Relaxed structures: P42/mnm IrO2(100) on Pnma YScO3(001)

3 cells of IrO2(100) on 1 of YScO3(001), with [01-1] along [100]; the film is strained by +4.4% and +1.9% in the plane and −4.3% along its normal. The learned potential PET-MAD placed the film on the substrate, for up to three pairs of terminations. DFT then relaxed up to 6 Å on each side of the interface, with the rest of the substrate held and the rest of the film rigid, and the same atoms of each slab alone.

The interface (18 Ir, 78 O, 14 Sc and 14 Y atoms), relaxed in r2SCAN+rVV10:
124
Lattice="5.7148 0 0 0 7.8883 0 0 0 44.8" pbc="T T F"
O 2.092 0.181 6.758
O 2.09 3.762 6.755
O 0.326 5.915 7.024
Y 3.076 1.974 7.495
Sc 0.224 3.983 7.539
Y 2.609 5.918 7.526
Sc 0.224 7.848 7.544
O 5.346 1.972 7.791
O 4.062 4.486 8.611
O 4.067 7.343 8.613
O 1.082 4.363 9.302
O 1.086 7.458 9.301
O 2.532 1.971 9.569
Y 5.357 5.912 10.08
Sc 2.9 3.961 10.246
Sc 2.902 7.87 10.247
Y 0.382 1.973 10.357
O 3.196 5.916 10.948
O 4.611 0.572 11.286
O 4.612 3.376 11.286
O 1.756 0.532 11.919
O 1.756 3.413 11.919
O 0.326 5.916 12.242
Y 3.221 1.972 12.841
Sc 0 0 12.944
Sc 0 3.944 12.944
Y 2.494 5.916 13.046
O 5.389 1.972 13.646
O 3.959 4.476 13.969
O 3.959 7.357 13.969
O 1.102 4.476 14.627
O 1.102 7.357 14.627
O 2.531 1.972 14.95
Y 5.351 5.916 15.55
Sc 2.857 0 15.652
Sc 2.857 3.944 15.652
Y 0.364 1.972 15.755
O 3.183 5.916 16.355
O 4.613 0.532 16.678
O 4.613 3.413 16.678
O 1.756 0.532 17.335
O 1.756 3.413 17.335
O 0.326 5.916 17.659
Y 3.221 1.972 18.258
Sc 0 0 18.361
Sc 0 3.944 18.361
Y 2.494 5.916 18.463
O 5.389 1.972 19.063
O 3.959 4.476 19.386
O 3.959 7.357 19.386
O 1.105 4.507 20.017
O 1.08 7.383 20.052
O 2.538 1.949 20.357
Sc 2.841 0.003 21.034
Sc 2.839 3.933 21.043
Y 5.354 5.926 20.99
Y 0.324 1.936 21.203
O 3.156 5.912 21.689
O 4.572 0.527 22.174
O 4.547 3.432 22.219
O 1.651 3.251 22.572
O 1.713 0.439 22.782
O 0.257 5.948 23.096
Y 3.2 1.939 23.566
Sc 0.174 3.963 23.822
Y 2.54 6.137 23.789
Sc 5.648 0.011 23.969
O 5.369 2.044 24.602
O 3.812 7.58 24.783
O 1.809 4.496 24.949
O 4.815 4.586 25.508
O 1.14 7.163 25.453
O 2.834 2.005 25.695
Ir 2.719 0.154 26.423
Ir 4.565 2.758 26.392
Ir 0.787 5.354 26.414
O 4.359 0.952 27.226
O 0.532 3.554 27.201
O 2.471 6.178 27.191
O 1.489 0.92 27.738
O 5.297 6.216 27.712
O 3.426 3.569 27.752
Ir 5.542 0.132 28.536
Ir 1.732 2.762 28.525
Ir 3.641 5.395 28.527
O 1.982 4.578 29.343
O 3.883 7.207 29.348
O 0.084 1.949 29.354
O 2.931 1.951 29.851
O 4.84 4.584 29.853
O 1.026 7.205 29.852
Ir 2.686 0.133 30.67
Ir 4.592 2.764 30.67
Ir 0.783 5.391 30.67
O 4.353 0.94 31.473
O 0.543 3.569 31.473
O 2.448 6.199 31.473
O 1.495 0.943 32.006
O 3.4 3.573 32.006
O 5.305 6.202 32.006
Ir 5.538 0.14 32.811
Ir 1.728 2.769 32.811
Ir 3.633 5.399 32.811
O 0.073 1.947 33.657
O 1.978 4.577 33.657
O 3.883 7.206 33.657
O 2.941 1.944 34.108
O 4.845 4.573 34.108
O 1.036 7.202 34.108
Ir 2.677 0.142 34.964
Ir 4.582 2.772 34.964
Ir 0.772 5.401 34.964
O 4.279 0.999 35.868
O 0.469 3.628 35.868
O 2.374 6.258 35.868
O 1.492 0.958 36.264
O 3.397 3.588 36.264
O 5.302 6.217 36.264
Ir 5.513 0.175 37.079
Ir 1.703 2.804 37.079
Ir 3.608 5.434 37.079
O 0.292 1.816 38.038
O 2.197 4.446 38.038
O 4.102 7.075 38.038

The strained slab of P42/mnm IrO2(100) alone (18 Ir and 36 O atoms), relaxed in r2SCAN+rVV10:
54
Lattice="5.7148 0 0 0 7.8883 0 0 0 25.92" pbc="T T F"
O 3.079 1.864 6.723
O 4.984 4.493 6.724
O 1.175 7.122 6.724
Ir 2.679 0.159 7.631
Ir 4.583 2.788 7.631
Ir 0.773 5.418 7.631
O 4.374 0.939 8.425
O 0.564 3.568 8.425
O 2.469 6.198 8.425
O 1.459 0.962 8.883
O 3.364 3.592 8.883
O 5.269 6.221 8.883
Ir 5.549 0.128 9.749
Ir 1.739 2.758 9.749
Ir 3.644 5.387 9.749
O 0.098 1.935 10.586
O 2.002 4.564 10.586
O 3.907 7.194 10.586
O 2.958 1.931 11.057
O 4.863 4.56 11.057
O 1.054 7.189 11.057
Ir 2.702 0.122 11.893
Ir 4.607 2.752 11.893
Ir 0.797 5.381 11.893
O 4.369 0.929 12.696
O 0.559 3.558 12.696
O 2.464 6.188 12.696
O 1.511 0.932 13.229
O 3.416 3.562 13.229
O 5.321 6.191 13.229
Ir 5.554 0.129 14.033
Ir 1.744 2.758 14.033
Ir 3.649 5.388 14.033
O 0.089 1.936 14.88
O 1.994 4.566 14.88
O 3.899 7.195 14.88
O 2.957 1.933 15.33
O 4.862 4.562 15.33
O 1.052 7.191 15.33
Ir 2.693 0.131 16.186
Ir 4.598 2.761 16.186
Ir 0.789 5.39 16.186
O 4.295 0.988 17.09
O 0.485 3.617 17.09
O 2.39 6.247 17.09
O 1.509 0.947 17.486
O 3.413 3.576 17.486
O 5.319 6.206 17.486
Ir 5.529 0.164 18.301
Ir 1.72 2.793 18.301
Ir 3.625 5.423 18.301
O 0.309 1.805 19.261
O 2.214 4.435 19.261
O 4.119 7.064 19.261
